Relaxed structures: InGa3Te4

In InGa3Te4, one Ga atom in 18 (site 3 of 3) was replaced by Al, Ge or Hg. All runs used one cell of 48 atoms, in which the atoms and the lattice relaxed.

InGa3Te4 (P63mc), relaxed in r2SCAN+D3(BJ):
{"group": "P6_3mc", "cell": {"a": 4.126, "c": 34.444}, "sites": [["Ga", "2a", 0, 0, 0.076], ["Ga", "2b", "1/3", "2/3", 0.7494], ["Ga", "2b", "1/3", "2/3", 0.8199], ["In", "2a", 0, 0, 0.0005], ["Te", "2a", 0, 0, 0.2138], ["Te", "2a", 0, 0, 0.3556], ["Te", "2b", "1/3", "2/3", 0.112], ["Te", "2b", "1/3", "2/3", 0.9576]]}

InGa3Te4 (P63mc), relaxed in rVV10:
{"group": "P6_3mc", "cell": {"a": 4.223, "c": 34.163}, "sites": [["Ga", "2a", 0, 0, 0.0773], ["Ga", "2b", "1/3", "2/3", 0.7481], ["Ga", "2b", "1/3", "2/3", 0.8208], ["In", "2a", 0, 0, 0.4995], ["Te", "2a", 0, 0, 0.2115], ["Te", "2a", 0, 0, 0.3575], ["Te", "2b", "1/3", "2/3", 0.1143], ["Te", "2b", "1/3", "2/3", 0.9558]]}

InGa3Te4 (P63mc), relaxed in r2SCAN+D4:
{"group": "P6_3mc", "cell": {"a": 4.13, "c": 34.62}, "sites": [["Ga", "2a", 0, 0, 0.0759], ["Ga", "2b", "1/3", "2/3", 0.7495], ["Ga", "2b", "1/3", "2/3", 0.8197], ["In", "2a", 0, 0, 0.0006], ["Te", "2a", 0, 0, 0.2141], ["Te", "2a", 0, 0, 0.3552], ["Te", "2b", "1/3", "2/3", 0.1117], ["Te", "2b", "1/3", "2/3", 0.958]]}

Al substituting for Ga (site 3 of 3) in InGa3Te4 (P63mc), 1 in 18, relaxed in r2SCAN+D3(BJ):
{"group": "P31m", "cell": {"a": 7.147, "c": 34.464}, "sites": [["Al", "1a", 0, 0, 0.3223], ["Ga", "1a", 0, 0, 0.2506], ["Ga", "2b", "1/3", "2/3", 0.2483], ["Ga", "2b", "1/3", "2/3", 0.3189], ["Ga", "3c", 0, 0.3333, 0.7494], ["Ga", "3c", 0, "1/3", 0.8199], ["Ga", "3c", 0, 0.6667, 0.0759], ["Ga", "3c", 0, 0.6668, 0.5763], ["In", "3c", 0, 0.6667, 0.0003], ["In", "3c", 0, 0.6667, 0.5008], ["Te", "1a", 0, 0, 0.4579], ["Te", "1a", 0, 0, 0.6123], ["Te", "2b", "1/3", "2/3", 0.458], ["Te", "2b", "1/3", "2/3", 0.6122], ["Te", "3c", 0, 0.3333, 0.9575], ["Te", "3c", 0, 0.3333, 0.1118], ["Te", "3c", 0, 0.6634, 0.3557], ["Te", "3c", 0, 0.6667, 0.7138], ["Te", "3c", 0, 0.6667, 0.8556], ["Te", "3c", 0, 0.6681, 0.2133]]}

Al substituting for Ga (site 3 of 3) in InGa3Te4 (P63mc), 1 in 18, relaxed in rVV10:
{"group": "P31m", "cell": {"a": 7.311, "c": 34.195}, "sites": [["Al", "1a", 0, 0, 0.3235], ["Ga", "1a", 0, 0, 0.2502], ["Ga", "2b", "1/3", "2/3", 0.2468], ["Ga", "2b", "1/3", "2/3", 0.3195], ["Ga", "3c", 0, 0.3333, 0.8208], ["Ga", "3c", 0, 0.3333, 0.7482], ["Ga", "3c", 0, 0.6667, 0.5775], ["Ga", "3c", 0, 0.6667, 0.0771], ["In", "3c", 0, 0.6665, 0.4998], ["In", "3c", 0, 0.6667, 0.9994], ["Te", "1a", 0, 0, 0.4561], ["Te", "1a", 0, 0, 0.6145], ["Te", "2b", "1/3", "2/3", 0.456], ["Te", "2b", "1/3", "2/3", 0.6145], ["Te", "3c", 0, 0.3333, 0.9557], ["Te", "3c", 0, 0.3333, 0.1141], ["Te", "3c", 0, 0.6652, 0.3574], ["Te", "3c", 0, 0.6667, 0.8575], ["Te", "3c", 0, 0.6667, 0.7116], ["Te", "3c", 0, 0.6691, 0.2113]]}

Ge substituting for Ga (site 3 of 3) in InGa3Te4 (P63mc), 1 in 18, relaxed in r2SCAN+D3(BJ):
{"group": "P31m", "cell": {"a": 7.156, "c": 34.362}, "sites": [["Ga", "1a", 0, 0, 0.2493], ["Ga", "2b", "1/3", "2/3", 0.2493], ["Ga", "2b", "1/3", "2/3", 0.32], ["Ga", "3c", 0, 0.3333, 0.7489], ["Ga", "3c", 0, 0.3333, 0.8196], ["Ga", "3c", 0, 0.6667, 0.0762], ["Ga", "3c", 0, 0.6669, 0.5757], ["Ge", "1a", 0, 0, 0.3234], ["In", "3c", 0, 0.6666, 0.0005], ["In", "3c", 0, 0.6671, 0.4999], ["Te", "1a", 0, 0, 0.4567], ["Te", "1a", 0, 0, 0.6118], ["Te", "2b", "1/3", "2/3", 0.457], ["Te", "2b", "1/3", "2/3", 0.6116], ["Te", "3c", 0, 0.3333, 0.9576], ["Te", "3c", 0, 0.3335, 0.1123], ["Te", "3c", 0, 0.6538, 0.3577], ["Te", "3c", 0, 0.6651, 0.2136], ["Te", "3c", 0, 0.6667, 0.7133], ["Te", "3c", 0, "2/3", 0.8553]]}

Ge substituting for Ga (site 3 of 3) in InGa3Te4 (P63mc), 1 in 18, relaxed in rVV10:
{"group": "P31m", "cell": {"a": 7.32, "c": 34.121}, "sites": [["Ga", "1a", 0, 0, 0.2472], ["Ga", "2b", "1/3", "2/3", 0.2479], ["Ga", "2b", "1/3", "2/3", 0.3207], ["Ga", "3c", 0, 0.3334, 0.8207], ["Ga", "3c", 0, 0.3334, 0.7479], ["Ga", "3c", 0, 0.6667, 0.5772], ["Ga", "3c", 0, 0.6669, 0.0772], ["Ge", "1a", 0, 0, 0.3236], ["In", "3c", 0, 0.6666, 0.9993], ["In", "3c", 0, 0.6667, 0.4992], ["Te", "1a", 0, 0, 0.4552], ["Te", "1a", 0, 0, 0.6143], ["Te", "2b", "1/3", "2/3", 0.4552], ["Te", "2b", "1/3", "2/3", 0.6143], ["Te", "3c", 0, 0.3332, 0.9556], ["Te", "3c", 0, 0.3336, 0.1144], ["Te", "3c", 0, 0.657, 0.3596], ["Te", "3c", 0, 0.6637, 0.211], ["Te", "3c", 0, 0.6667, 0.8574], ["Te", "3c", 0, 0.6667, 0.7113]]}

Hg substituting for Ga (site 3 of 3) in InGa3Te4 (P63mc), 1 in 18, relaxed in r2SCAN+D3(BJ):
{"group": "P31m", "cell": {"a": 7.184, "c": 34.055}, "sites": [["Ga", "1a", 0, 0, 0.2463], ["Ga", "2b", "1/3", "2/3", 0.2504], ["Ga", "2b", "1/3", "2/3", 0.3225], ["Ga", "3c", 0, 0.3333, 0.82], ["Ga", "3c", 0, 0.3333, 0.7486], ["Ga", "3c", 0, 0.6666, 0.5751], ["Ga", "3c", 0, 0.6667, 0.0776], ["Hg", "1a", 0, 0, 0.32], ["In", "3c", 0, 0.6666, 0.0011], ["In", "3c", 0, 0.667, 0.4985], ["Te", "1a", 0, 0, 0.4556], ["Te", "1a", 0, 0, 0.6112], ["Te", "2b", "1/3", "2/3", 0.4558], ["Te", "2b", "1/3", "2/3", 0.6112], ["Te", "3c", 0, 0.3333, 0.9582], ["Te", "3c", 0, 0.3333, 0.1136], ["Te", "3c", 0, 0.6474, 0.3574], ["Te", "3c", 0, 0.6613, 0.2133], ["Te", "3c", 0, 0.6667, 0.8558], ["Te", "3c", 0, 0.6667, 0.7129]]}

Hg substituting for Ga (site 3 of 3) in InGa3Te4 (P63mc), 1 in 18, relaxed in rVV10:
{"group": "P31m", "cell": {"a": 7.346, "c": 33.925}, "sites": [["Ga", "1a", 0, 0, 0.2454], ["Ga", "2b", "1/3", "2/3", 0.2489], ["Ga", "2b", "1/3", "2/3", 0.3228], ["Ga", "3c", 0, "1/3", 0.8208], ["Ga", "3c", 0, 0.3333, 0.7476], ["Ga", "3c", 0, 0.6668, 0.5768], ["Ga", "3c", 0, 0.6668, 0.0781], ["Hg", "1a", 0, 0, 0.3213], ["In", "3c", 0, 0.6665, 0.9997], ["In", "3c", 0, 0.6674, 0.4984], ["Te", "1a", 0, 0, 0.4544], ["Te", "1a", 0, 0, 0.6141], ["Te", "2b", "1/3", "2/3", 0.4549], ["Te", "2b", "1/3", "2/3", 0.614], ["Te", "3c", 0, 0.3332, 0.9559], ["Te", "3c", 0, 0.3334, 0.1151], ["Te", "3c", 0, 0.6458, 0.359], ["Te", "3c", 0, 0.6614, 0.2109], ["Te", "3c", 0, 0.6667, 0.8575], ["Te", "3c", 0, 0.6667, 0.711]]}

Hg substituting for Ga (site 3 of 3) in InGa3Te4 (P63mc), 1 in 18, relaxed in r2SCAN+D4:
{"group": "P31m", "cell": {"a": 7.193, "c": 34.204}, "sites": [["Ga", "1a", 0, 0, 0.2465], ["Ga", "2b", "1/3", "2/3", 0.2505], ["Ga", "2b", "1/3", "2/3", 0.3223], ["Ga", "3c", 0, 0.3333, 0.8198], ["Ga", "3c", 0, 0.3333, 0.7487], ["Ga", "3c", 0, 0.6665, 0.5748], ["Ga", "3c", 0, 0.6667, 0.0777], ["Hg", "1a", 0, 0, 0.3199], ["In", "3c", 0, 0.6666, 0.0015], ["In", "3c", 0, 0.6669, 0.4985], ["Te", "1a", 0, 0, 0.4558], ["Te", "1a", 0, 0, 0.6107], ["Te", "2b", "1/3", "2/3", 0.4559], ["Te", "2b", "1/3", "2/3", 0.6108], ["Te", "3c", 0, 0.3333, 0.9587], ["Te", "3c", 0, 0.3333, 0.1135], ["Te", "3c", 0, 0.6472, 0.357], ["Te", "3c", 0, 0.6613, 0.2135], ["Te", "3c", 0, 0.6667, 0.8554], ["Te", "3c", 0, 0.6667, 0.7132]]}
